Relaxed surfaces of InGaS3 (Cmc21)

Miller indices refer to the conventional cell with roughly a = 3.8 Å, b = 18.8 Å, c = 6.2 Å. A slab's termination, or an adsorbate's site, needn't be the most stable one. Unless it was free, the lattice is the bulk crystal's, which may come from another functional.

A (010) slab (4 Ga, 4 In and 12 S atoms), relaxed in r2SCAN+rVV10:
20
Lattice="3.743 0 0 0 6.1063 0 0 0 30.8106" pbc="T T F"
S 0 3.766 6.983
S 1.872 0.634 7.709
Ga 1.872 2.845 7.954
In 0 5.561 8.957
S 1.872 3.968 9.994
S 0 0.909 11.143
In 1.872 2.507 12.172
Ga 0 5.898 13.19
S 0 3.686 13.418
S 1.872 0.72 14.153
S 1.872 3.773 16.657
S 0 0.632 17.393
Ga 0 2.845 17.621
In 1.872 5.56 18.638
S 0 3.962 19.667
S 1.872 0.915 20.817
In 0 2.508 21.854
Ga 1.872 5.898 22.857
S 1.872 3.688 23.101
S 0 0.713 23.828

A (010) slab (6 Ga, 6 In and 18 S atoms), relaxed in r2SCAN+rVV10 with the first 10 atoms held:
30
Lattice="3.743 0 0 0 6.1063 0 0 0 40.2161" pbc="T T F"
S 1.872 3.771 16.575
S 0 0.63 17.311
Ga 0 2.842 17.524
In 1.872 5.557 18.525
S 0 3.975 19.548
S 1.872 0.922 20.668
In 0 2.504 21.691
Ga 1.872 5.895 22.692
S 1.872 3.683 22.905
S 0 0.718 23.641
S 0 3.765 6.91
S 1.872 0.634 7.636
Ga 1.872 2.844 7.881
In 0 5.561 8.883
S 1.872 3.968 9.92
S 0 0.909 11.068
In 1.872 2.506 12.097
Ga 0 5.898 13.115
S 0 3.685 13.341
S 1.872 0.72 14.077
S 0 3.773 26.139
S 1.872 0.632 26.875
Ga 1.872 2.845 27.101
In 0 5.56 28.12
S 1.872 3.962 29.148
S 0 0.915 30.296
In 1.872 2.508 31.333
Ga 0 5.897 32.335
S 0 3.687 32.58
S 1.872 0.711 33.306
